Relaxed structures: Pnnm CaBr2(010) on Pm-3m BaSnO3(100)

3 cells of CaBr2(010) on 5 of BaSnO3(100), with [001] along [010]; the film is strained by +4.2% and −4.8% in the plane and +0.1% along its normal. The learned potential PET-MAD placed the film on the substrate, for up to three pairs of terminations. DFT then relaxed up to 6 Å on each side of the interface, with the rest of the substrate held and the rest of the film rigid, and the same atoms of each slab alone.

The interface (25 Ba, 36 Br, 18 Ca, 75 O and 25 Sn atoms), relaxed in r2SCAN+rVV10:
179
Lattice="4.1233 0 0 0 20.6164 0 0 0 53.76" pbc="T T F"
O 2.059 2.06 6.631
O 2.059 6.183 6.631
O 2.059 10.307 6.631
O 2.059 14.43 6.631
O 2.059 18.553 6.631
Ba 0.001 -0.001 6.755
Ba 0.001 4.122 6.755
Ba 0.001 8.245 6.755
Ba 0.001 12.369 6.755
Ba 0.001 16.492 6.755
O 2.062 -0.002 8.691
O 0 2.06 8.691
Sn 2.061 2.059 8.67
O 2.062 4.122 8.691
O 0 6.183 8.691
Sn 2.061 6.183 8.67
O 2.062 8.245 8.691
O 0 10.307 8.691
Sn 2.061 10.306 8.67
O 2.062 12.368 8.691
O 0 14.43 8.691
Sn 2.061 14.429 8.67
O 2.062 16.491 8.691
O 0 18.553 8.691
Sn 2.061 18.552 8.67
O 2.061 2.062 10.74
O 2.061 6.185 10.74
O 2.061 10.309 10.74
O 2.061 14.432 10.74
O 2.061 18.555 10.74
Ba 4.121 4.12 10.769
Ba 4.121 8.244 10.769
Ba 4.121 12.367 10.769
Ba 4.121 16.49 10.769
Ba 4.121 20.614 10.769
O 2.062 0 12.804
O 0 2.062 12.804
Sn 2.062 2.062 12.804
O 2.062 4.123 12.804
O 0 6.185 12.804
Sn 2.062 6.185 12.804
O 2.062 8.246 12.804
O 0 10.308 12.804
Sn 2.062 10.308 12.804
O 2.062 12.37 12.804
O 0 14.431 12.804
Sn 2.062 14.431 12.804
O 2.062 16.493 12.804
O 0 18.555 12.804
Sn 2.062 18.555 12.804
Ba 0 0 14.865
O 2.062 2.062 14.865
Ba 0 4.123 14.865
O 2.062 6.185 14.865
Ba 0 8.246 14.865
O 2.062 10.308 14.865
Ba 0 12.37 14.865
O 2.062 14.431 14.865
Ba 0 16.493 14.865
O 2.062 18.555 14.865
O 2.062 0 16.927
O 0 2.062 16.927
Sn 2.062 2.062 16.927
O 2.062 4.123 16.927
O 0 6.185 16.927
Sn 2.062 6.185 16.927
O 2.062 8.246 16.927
O 0 10.308 16.927
Sn 2.062 10.308 16.927
O 2.062 12.37 16.927
O 0 14.431 16.927
Sn 2.062 14.431 16.927
O 2.062 16.493 16.927
O 0 18.555 16.927
Sn 2.062 18.555 16.927
Ba 0 0 18.989
O 2.062 2.062 18.989
Ba 0 4.123 18.989
O 2.062 6.185 18.989
Ba 0 8.246 18.989
O 2.062 10.308 18.989
Ba 0 12.37 18.989
O 2.062 14.431 18.989
Ba 0 16.493 18.989
O 2.062 18.555 18.989
O 2.062 4.135 21.046
Sn 2.062 6.185 21.045
O 2.062 8.237 21.048
O 0 14.406 21.031
Sn 2.062 14.433 21.043
O 2.062 16.491 21
O 0 18.576 21.031
Sn 2.062 18.551 21.047
O 2.062 0.009 21.064
O 0 2.078 21.055
Sn 2.062 2.063 21.053
O 0 6.189 21.066
O 0 10.293 21.059
Sn 2.062 10.306 21.054
O 2.062 12.359 21.061
O 2.062 2.174 23.116
Ba 0 4.095 23.099
O 2.062 6.185 23.137
Ba 0 8.275 23.096
O 2.062 10.204 23.122
Ba 0 12.391 23.098
O 2.062 14.492 23.091
Ba 0 16.494 23.079
O 2.062 18.472 23.098
Ba 0 20.592 23.102
O 2.062 12.364 24.887
O 2.062 20.596 24.869
O 0.001 2.271 25.134
O 0 14.615 25.113
Sn 2.062 1.976 25.177
Sn 2.062 6.192 25.162
O 0.001 10.094 25.203
Sn 2.062 10.382 25.188
Sn 2.062 14.375 25.156
O 0.001 18.358 25.151
Sn 2.062 18.601 25.175
O 0.001 6.223 25.327
O 2.062 16.491 25.317
O 2.062 4.158 25.401
O 2.062 8.248 25.358
Ca 0.001 16.474 26.726
Ca 0.001 3.996 26.943
Ca 0.001 8.332 26.921
Br 2.062 1.934 27.733
Br 2.062 14.428 27.745
Br 2.062 6.309 27.834
Br 2.062 10.326 27.831
Br 2.062 18.483 27.812
Br 0.001 4.206 29.794
Br 4.122 0.263 30.313
Br 4.122 7.854 30.441
Br 4.122 14.529 30.68
Ca 2.06 5.952 31.463
Ca 2.061 20.084 32.003
Ca 2.061 13.204 32.054
Br 4.122 4.718 33.157
Br 4.122 11.591 33.157
Br 4.122 18.463 33.157
Br 2.058 1.277 34.165
Br 2.058 8.149 34.165
Br 2.058 15.022 34.165
Ca 4.118 2.842 35.383
Ca 4.118 9.714 35.383
Ca 4.118 16.587 35.383
Br 2.056 4.409 36.602
Br 2.056 11.281 36.602
Br 2.056 18.154 36.602
Br 4.121 0.975 37.618
Br 4.121 7.847 37.618
Br 4.121 14.72 37.618
Ca 2.06 6.281 38.837
Ca 2.06 13.153 38.837
Ca 2.06 20.025 38.837
Br 4.122 4.718 40.06
Br 4.122 11.591 40.06
Br 4.122 18.463 40.06
Br 2.058 1.277 41.068
Br 2.058 8.149 41.068
Br 2.058 15.022 41.068
Ca 4.121 2.851 42.276
Ca 4.121 9.723 42.276
Ca 4.121 16.595 42.276
Br 2.058 4.526 43.345
Br 2.058 11.399 43.345
Br 2.058 18.271 43.345
Br 0 1.257 44.678
Br 0 8.129 44.678
Br 0 15.001 44.678
Ca 2.064 6.285 45.598
Ca 2.064 13.157 45.598
Ca 2.064 20.029 45.598
Br 0.001 5.221 47.102
Br 0.001 12.094 47.102
Br 0.001 18.966 47.102

The strained slab of Pnnm CaBr2(010) alone (36 Br and 18 Ca atoms), relaxed in r2SCAN+rVV10:
54
Lattice="4.1233 0 0 0 20.6164 0 0 0 33.6" pbc="T T F"
Br 2.064 1.685 6.811
Br 2.064 8.557 6.811
Br 2.064 15.43 6.811
Ca 0.003 2.774 8.302
Ca 0.003 9.646 8.302
Ca 0.003 16.518 8.302
Br 2.063 4.619 9.229
Br 2.063 11.491 9.229
Br 2.063 18.363 9.229
Br 4.122 1.03 10.567
Br 4.122 7.903 10.567
Br 4.122 14.775 10.567
Ca 2.06 6.225 11.628
Ca 2.06 13.098 11.628
Ca 2.06 19.97 11.628
Br 0 4.657 12.845
Br 0 11.529 12.845
Br 0 18.401 12.845
Br 2.059 1.216 13.853
Br 2.059 8.088 13.853
Br 2.059 14.96 13.853
Ca 4.119 2.781 15.071
Ca 4.119 9.653 15.071
Ca 4.119 16.525 15.071
Br 2.057 4.348 16.29
Br 2.057 11.22 16.29
Br 2.057 18.092 16.29
Br 4.122 0.914 17.305
Br 4.122 7.786 17.305
Br 4.122 14.658 17.305
Ca 2.061 6.22 18.524
Ca 2.061 13.092 18.524
Ca 2.061 19.964 18.524
Br 0 4.657 19.748
Br 0 11.529 19.748
Br 0 18.401 19.748
Br 2.059 1.216 20.756
Br 2.059 8.088 20.756
Br 2.059 14.96 20.756
Ca 4.122 2.79 21.964
Ca 4.122 9.662 21.964
Ca 4.122 16.534 21.964
Br 2.059 4.465 23.033
Br 2.059 11.337 23.033
Br 2.059 18.209 23.033
Br 0.001 1.196 24.365
Br 0.001 8.068 24.365
Br 0.001 14.94 24.365
Ca 2.065 6.224 25.286
Ca 2.065 13.096 25.286
Ca 2.065 19.968 25.286
Br 0.002 5.16 26.789
Br 0.002 12.032 26.789
Br 0.002 18.904 26.789

The interface (25 Ba, 36 Br, 18 Ca, 75 O and 25 Sn atoms), relaxed in r2SCAN+rVV10:
179
Lattice="4.1233 0 0 0 20.6164 0 0 0 56" pbc="T T F"
O 2.064 -0.002 7.286
Sn 2.06 2.06 7.304
O 4.122 2.059 7.286
O 2.064 4.122 7.286
Sn 2.06 6.184 7.304
O 4.122 6.182 7.286
O 2.064 8.245 7.286
Sn 2.06 10.307 7.304
O 4.122 10.306 7.286
O 2.064 12.368 7.286
Sn 2.06 14.43 7.304
O 4.122 14.429 7.286
O 2.064 16.491 7.286
Sn 2.06 18.553 7.304
O 4.122 18.552 7.286
O 2.062 2.061 9.33
Ba 4.122 4.12 9.277
O 2.062 6.184 9.33
Ba 4.122 8.243 9.277
O 2.062 10.307 9.33
Ba 4.122 12.366 9.277
O 2.062 14.43 9.33
Ba 4.122 16.49 9.277
O 2.062 18.554 9.33
Ba 4.122 20.613 9.277
O 2.064 -0.002 11.387
O 0.001 2.061 11.386
Sn 2.062 2.06 11.392
O 2.064 4.122 11.387
O 0.001 6.184 11.386
Sn 2.062 6.183 11.392
O 2.064 8.245 11.387
O 0.001 10.308 11.386
Sn 2.062 10.306 11.392
O 2.064 12.368 11.387
O 0.001 14.431 11.386
Sn 2.062 14.43 11.392
O 2.064 16.491 11.387
O 0.001 18.554 11.386
Sn 2.062 18.553 11.392
Ba 0 0 13.447
O 2.062 2.062 13.447
Ba 0 4.123 13.447
O 2.062 6.185 13.447
Ba 0 8.246 13.447
O 2.062 10.308 13.447
Ba 0 12.37 13.447
O 2.062 14.431 13.447
Ba 0 16.493 13.447
O 2.062 18.555 13.447
O 2.062 0 15.508
O 0 2.062 15.508
Sn 2.062 2.062 15.508
O 2.062 4.123 15.508
O 0 6.185 15.508
Sn 2.062 6.185 15.508
O 2.062 8.246 15.508
O 0 10.308 15.508
Sn 2.062 10.308 15.508
O 2.062 12.37 15.508
O 0 14.431 15.508
Sn 2.062 14.431 15.508
O 2.062 16.493 15.508
O 0 18.555 15.508
Sn 2.062 18.555 15.508
Ba 0 0 17.57
O 2.062 2.062 17.57
Ba 0 4.123 17.57
O 2.062 6.185 17.57
Ba 0 8.246 17.57
O 2.062 10.308 17.57
Ba 0 12.37 17.57
O 2.062 14.431 17.57
Ba 0 16.493 17.57
O 2.062 18.555 17.57
O 2.062 0 19.632
O 0 2.062 19.632
Sn 2.062 2.062 19.632
O 2.062 4.123 19.632
O 0 6.185 19.632
Sn 2.062 6.185 19.632
O 2.062 8.246 19.632
O 0 10.308 19.632
Sn 2.062 10.308 19.632
O 2.062 12.37 19.632
O 0 14.431 19.632
Sn 2.062 14.431 19.632
O 2.062 16.493 19.632
O 0 18.555 19.632
Sn 2.062 18.555 19.632
Ba 0 0.004 21.667
O 2.062 2.072 21.695
Ba 0 4.124 21.674
O 2.062 6.174 21.695
Ba 0 8.244 21.666
O 2.062 10.319 21.688
Ba 0 12.378 21.671
O 2.062 14.433 21.703
Ba 0 16.486 21.674
O 2.062 18.547 21.689
O 2.062 0.001 23.721
O 0 2.066 23.741
O 0 6.185 23.746
O 2.062 8.247 23.715
O 0 10.308 23.724
O 0 18.55 23.728
Sn 2.062 2.062 23.775
O 2.062 4.125 23.771
Sn 2.062 6.189 23.776
Sn 2.062 10.309 23.758
O 2.062 12.378 23.75
O 0 14.441 23.769
Sn 2.062 14.437 23.797
O 2.062 16.489 23.758
Sn 2.062 18.554 23.758
Ba 0 4.124 25.687
Ba 4.122 8.259 25.654
Ba 0 12.35 25.662
Ba 0 16.53 25.696
Ba 0 20.606 25.652
O 2.062 2.035 25.82
O 2.062 6.228 25.82
O 2.062 10.287 25.791
O 2.062 18.559 25.787
O 2.062 14.437 25.859
Br 0 19.011 28.83
Br 0.003 5.107 29.002
Br 0.002 11.884 29.037
Ca 2.064 13.426 30.068
Ca 2.062 20.328 30.145
Ca 2.064 6.528 30.171
Br 0.003 8.387 31.033
Br 0.002 15.276 30.983
Br 0 1.538 31.057
Br 2.064 11.753 32.434
Br 2.063 18.573 32.405
Br 2.064 4.864 32.477
Ca 0.002 10.033 33.44
Ca 0.002 16.878 33.44
Ca 0.002 3.149 33.465
Br 2.064 1.578 34.676
Br 2.064 8.45 34.676
Br 2.064 15.322 34.676
Br 4.123 5.009 35.683
Br 4.123 11.881 35.683
Br 4.123 18.753 35.683
Ca 2.06 6.574 36.902
Ca 2.06 13.446 36.902
Ca 2.06 20.318 36.902
Br 4.121 1.269 38.121
Br 4.121 8.141 38.121
Br 4.121 15.013 38.121
Br 2.062 4.707 39.136
Br 2.062 11.579 39.136
Br 2.062 18.451 39.136
Ca 0.002 3.14 40.355
Ca 0.002 10.013 40.355
Ca 0.002 16.885 40.355
Br 2.064 1.578 41.579
Br 2.064 8.45 41.579
Br 2.064 15.322 41.579
Br 4.123 5.009 42.586
Br 4.123 11.881 42.586
Br 4.123 18.753 42.586
Ca 2.062 6.583 43.795
Ca 2.062 13.455 43.795
Ca 2.062 20.327 43.795
Br 0 1.386 44.863
Br 0 8.258 44.863
Br 0 15.13 44.863
Br 2.065 4.989 46.196
Br 2.065 11.861 46.196
Br 2.065 18.733 46.196
Ca 0.006 3.145 47.117
Ca 0.006 10.017 47.117
Ca 0.006 16.889 47.117
Br 2.067 2.081 48.62
Br 2.067 8.953 48.62
Br 2.067 15.825 48.62
